Relaxed crystal structures

IrO(OH) (R3m), relaxed in r2SCAN:
{"group": "R3m", "cell": {"a": 3.22, "c": 12.703}, "sites": [["Ir", "3a", 0, 0, 0], ["O", "3a", 0, 0, 0.4049], ["O", "3a", 0, 0, 0.5964], ["H", "3a", 0, 0, 0.49]]}

InRhO4H2 (R-3m), relaxed in r2SCAN:
{"group": "R-3m", "cell": {"a": 3.215, "c": 26.52}, "sites": [["Rh", "3a", 0, 0, 0], ["In", "3b", 0, 0, 0.5], ["O", "6c", 0, 0, 0.2987], ["O", "6c", 0, 0, 0.2082], ["H", "6c", 0, 0, 0.2538]]}

InRhO4H2 (R3m), relaxed in r2SCAN:
{"group": "R3m", "cell": {"a": 3.218, "c": 27.076}, "sites": [["Rh", "3a", 0, 0, 0], ["In", "3a", 0, 0, 0.498], ["O", "3a", 0, 0, 0.2999], ["O", "3a", 0, 0, 0.2078], ["H", "3a", 0, 0, 0.2464], ["O", "3a", 0, 0, 0.701], ["O", "3a", 0, 0, 0.7933], ["H", "3a", 0, 0, 0.7395]]}

RhO2H (C2/m), relaxed in r2SCAN:
{"group": "C2/m", "cell": {"a": 8.872, "b": 3.12, "c": 5.404, "beta": 101.73}, "sites": [["Rh", "2a", 0, 0, 0], ["Rh", "2d", 0, 0.5, 0.5], ["O", "4i", 0.1119, 0, 0.7038], ["O", "4i", 0.3884, 0, 0.7959], ["H", "4i", 0.2434, 0, 0.7473]]}

CoO(OH) (C2/m), relaxed in r2SCAN:
{"group": "C2/m", "cell": {"a": 8.807, "b": 2.848, "c": 4.933, "beta": 100.81}, "sites": [["Co", "2a", 0, 0, 0], ["Co", "2d", 0, 0.5, 0.5], ["O", "4i", 0.1106, 0, 0.7031], ["O", "4i", 0.39, 0, 0.796], ["H", "4i", 0.2395, 0, 0.7453]]}

CoO(OH) (Pnnm), relaxed in r2SCAN:
{"group": "Pnnm", "cell": {"a": 4.933, "b": 8.658, "c": 2.848}, "sites": [["Co", "2a", 0, 0, 0], ["Co", "2c", 0, 0.5, 0], ["O", "4g", 0.3339, 0.1105, 0], ["O", "4g", 0.3328, 0.3901, 0], ["H", "4g", 0.3336, 0.2388, 0]]}

RhO2H (Pnnm), relaxed in r2SCAN:
{"group": "Pnnm", "cell": {"a": 5.405, "b": 8.692, "c": 3.121}, "sites": [["Rh", "2a", 0, 0, 0], ["Rh", "2c", 0, 0.5, 0], ["O", "4g", 0.3336, 0.1118, 0], ["O", "4g", 0.3331, 0.3885, 0], ["H", "4g", 0.3334, 0.2425, 0]]}

CrO2H (R-3m), relaxed in r2SCAN:
{"group": "R-3m", "cell": {"a": 2.973, "c": 13.242}, "sites": [["Cr", "3a", 0, 0, 0], ["O", "6c", 0, 0, 0.4094], ["H", "3b", 0, 0, 0.5]]}

RhO2H (P21/m), relaxed in r2SCAN:
{"group": "P2_1/m", "cell": {"a": 4.792, "b": 3.114, "c": 5.42, "beta": 112}, "sites": [["Rh", "2e", 0.0019, 0.25, 0.2447], ["O", "2e", 0.2187, 0.25, 0.6562], ["O", "2e", 0.7814, 0.25, 0.8462], ["H", "2e", 0.452, 0.25, 0.7366]]}

CoO(OH) (P21/c), no spin, relaxed in r2SCAN:
{"group": "P2_1/c", "cell": {"a": 5.019, "b": 4.637, "c": 5.021, "beta": 111.01}, "sites": [["Co", "4e", 0.2448, 0.0039, 0.2489], ["O", "4e", 0.1288, 0.1451, 0.8717], ["O", "4e", 0.3704, 0.6489, 0.1295], ["H", "4e", 0.2653, 0.5155, 0.2371]]}
